Relaxed structures: P4/mmm MnIr(110) on Pm-3m FeNi3(110)

4 cells of MnIr(110) on 3 of FeNi3(110), with [001] along [001]; the film is strained by −2.6% and −3.7% in the plane and +3.4% along its normal. The learned potential PET-MAD placed the film on the substrate, for up to three pairs of terminations. DFT then relaxed up to 6 Å on each side of the interface, with the rest of the substrate held and the rest of the film rigid, and the same atoms of each slab alone.

The interface (15 Fe, 24 Ir, 24 Mn and 45 Ni atoms), relaxed in r2SCAN+rVV10:
108
Lattice="3.5046 0 0 0 14.8688 0 0 0 38.4" pbc="T T F"
Ni 1.752 1.239 7.674
Ni 1.752 3.717 7.674
Ni 1.752 6.195 7.674
Ni 1.752 8.674 7.674
Ni 1.752 11.152 7.674
Ni 1.752 13.63 7.674
Fe 0 0 8.913
Ni 0 2.478 8.913
Fe 0 4.956 8.913
Ni 0 7.434 8.913
Fe 0 9.913 8.913
Ni 0 12.391 8.913
Ni 1.752 1.239 10.152
Ni 1.752 3.717 10.152
Ni 1.752 6.195 10.152
Ni 1.752 8.674 10.152
Ni 1.752 11.152 10.152
Ni 1.752 13.63 10.152
Ni 0 0 11.392
Fe 0 2.478 11.392
Ni 0 4.956 11.392
Fe 0 7.434 11.392
Ni 0 9.913 11.392
Fe 0 12.391 11.392
Ni 1.752 1.239 12.631
Ni 1.752 3.717 12.631
Ni 1.752 6.195 12.631
Ni 1.752 8.674 12.631
Ni 1.752 11.152 12.631
Ni 1.752 13.63 12.631
Ni 0.001 7.435 13.85
Fe 3.504 -0.001 13.866
Ni 0 2.476 13.872
Fe 0 4.951 13.861
Fe 0 9.917 13.865
Ni 0 12.391 13.872
Ni 1.751 1.24 15.117
Ni 1.753 3.718 15.108
Ni 1.754 6.192 15.09
Ni 1.754 8.676 15.094
Ni 1.753 11.148 15.113
Ni 1.751 13.626 15.118
Ni 3.502 0 16.31
Ni 0.004 4.957 16.324
Fe 3.503 7.436 16.278
Ni 0.004 9.908 16.336
Fe 3.503 2.482 16.359
Fe 3.503 12.382 16.357
Ni 1.748 1.261 17.629
Ni 1.752 3.718 17.602
Ni 1.763 6.189 17.568
Ni 1.762 8.669 17.58
Ni 1.753 11.143 17.615
Ni 1.748 13.606 17.632
Ni 0.019 7.414 18.664
Fe 3.495 14.867 18.697
Ni 3.504 2.482 18.797
Fe 3.499 4.996 18.759
Fe 3.498 9.859 18.788
Ni 0 12.398 18.782
Ir 1.735 5.608 20.542
Ir 1.74 1.821 20.576
Ir 1.731 9.387 20.585
Ir 1.74 13.168 20.551
Mn 3.489 3.693 20.86
Mn 3.479 7.505 20.897
Mn 3.487 11.283 20.856
Mn 3.492 0.061 21.001
Mn 3.487 1.917 22.729
Ir 1.736 3.77 22.674
Mn 3.484 5.628 22.69
Ir 1.73 7.494 22.694
Mn 3.484 9.361 22.71
Ir 1.735 11.221 22.677
Mn 3.486 13.07 22.721
Ir 1.738 0.059 22.753
Mn 3.487 0.06 24.73
Ir 1.735 1.926 24.704
Mn 3.486 3.781 24.704
Ir 1.733 5.633 24.684
Mn 3.485 7.493 24.703
Ir 1.733 9.356 24.689
Mn 3.486 11.209 24.705
Ir 1.734 13.063 24.702
Ir 1.734 0.06 26.677
Mn 3.486 1.919 26.677
Ir 1.734 3.777 26.677
Mn 3.486 5.636 26.677
Ir 1.734 7.494 26.677
Mn 3.486 9.353 26.677
Ir 1.734 11.212 26.677
Mn 3.486 13.07 26.677
Mn 3.486 0.06 28.673
Ir 1.734 1.919 28.673
Mn 3.486 3.777 28.673
Ir 1.734 5.636 28.673
Mn 3.486 7.494 28.673
Ir 1.734 9.353 28.673
Mn 3.486 11.212 28.673
Ir 1.734 13.07 28.673
Ir 1.734 0.06 30.669
Mn 3.486 1.919 30.669
Ir 1.734 3.777 30.669
Mn 3.486 5.636 30.669
Ir 1.734 7.494 30.669
Mn 3.486 9.353 30.669
Ir 1.734 11.212 30.669
Mn 3.486 13.07 30.669

The strained slab of P4/mmm MnIr(110) alone (24 Ir and 24 Mn atoms), relaxed in r2SCAN+rVV10:
48
Lattice="3.5046 0 0 0 14.8688 0 0 0 23.04" pbc="T T F"
Mn 3.134 0.044 6.502
Mn 3.134 3.761 6.502
Mn 3.134 7.478 6.502
Mn 3.134 11.195 6.502
Ir 1.382 1.902 6.629
Ir 1.382 5.619 6.629
Ir 1.382 9.337 6.629
Ir 1.382 13.054 6.629
Ir 1.382 0.043 8.565
Mn 3.134 1.902 8.568
Ir 1.382 3.761 8.565
Mn 3.134 5.619 8.568
Ir 1.382 7.478 8.565
Mn 3.134 9.337 8.568
Ir 1.382 11.195 8.565
Mn 3.134 13.054 8.568
Mn 3.135 0.043 10.539
Ir 1.382 1.902 10.549
Mn 3.135 3.761 10.539
Ir 1.382 5.619 10.549
Mn 3.135 7.478 10.539
Ir 1.382 9.336 10.549
Mn 3.135 11.195 10.539
Ir 1.382 13.054 10.549
Ir 1.382 0.043 12.518
Mn 3.135 1.902 12.518
Ir 1.382 3.761 12.518
Mn 3.135 5.619 12.518
Ir 1.382 7.478 12.518
Mn 3.135 9.337 12.518
Ir 1.382 11.195 12.518
Mn 3.135 13.054 12.518
Mn 3.135 0.043 14.514
Ir 1.382 1.902 14.514
Mn 3.135 3.761 14.514
Ir 1.382 5.619 14.514
Mn 3.135 7.478 14.514
Ir 1.382 9.337 14.514
Mn 3.135 11.195 14.514
Ir 1.382 13.054 14.514
Ir 1.382 0.043 16.509
Mn 3.135 1.902 16.509
Ir 1.382 3.761 16.509
Mn 3.135 5.619 16.509
Ir 1.382 7.478 16.509
Mn 3.135 9.337 16.509
Ir 1.382 11.195 16.509
Mn 3.135 13.054 16.509
